Relaxed surfaces of Nb4PbSn3O12F4 (P-1)

Miller indices refer to the conventional cell with roughly a = 12.3 Å, b = 9.8 Å, c = 5.5 Å, alpha = 90.2°, beta = 93.7°, gamma = 90.0°. A slab's termination, or an adsorbate's site, needn't be the most stable one. Unless it was free, the lattice is the bulk crystal's, which may come from another functional.

A (100) slab (8 F, 8 Nb, 24 O, 2 Pb and 6 Sn atoms), relaxed in r2SCAN+rVV10:
48
Lattice="5.5506 0 0 -0.0242 9.77 0 0 0 25.6128" pbc="T T F"
F 2.269 8.041 7.416
F 5.174 8.895 7.37
F 2.333 3.222 7.483
F 5.076 4.159 7.525
Sn 1.364 9.614 8.397
Sn 4.207 2.542 8.546
Pb 4.185 7.227 8.511
Sn 1.445 4.75 8.568
O 0.544 3.305 9.811
O 3.314 4.019 9.809
O 0.579 8.189 9.785
O 3.324 8.909 9.8
O 5.155 5.929 10.906
O 2.394 6.284 10.929
O 5.18 1.046 10.951
O 2.418 1.422 10.959
Nb 0.99 2.459 11.442
Nb 0.998 7.393 11.416
Nb 3.738 9.702 11.401
Nb 3.775 4.838 11.456
O 4.736 3.388 12.314
O 1.953 3.95 12.307
O 4.732 8.253 12.283
O 1.955 8.84 12.279
O 3.571 0.929 13.334
O 0.795 1.517 13.329
O 3.573 5.819 13.306
O 0.791 6.382 13.299
Nb 1.788 0.068 14.211
Nb 4.528 2.377 14.197
Nb 1.751 4.932 14.157
Nb 4.536 7.311 14.17
O 3.132 3.486 14.684
O 0.371 3.841 14.707
O 3.108 8.348 14.654
O 0.347 8.724 14.662
O 2.203 0.861 15.813
O 4.948 1.581 15.828
O 2.213 5.751 15.804
O 4.983 6.465 15.802
Sn 4.081 5.02 17.045
Pb 1.341 2.543 17.102
Sn 1.319 7.228 17.067
Sn 4.163 0.156 17.215
F 0.45 5.61 18.088
F 3.193 6.548 18.13
F 0.352 0.875 18.243
F 3.257 1.729 18.197
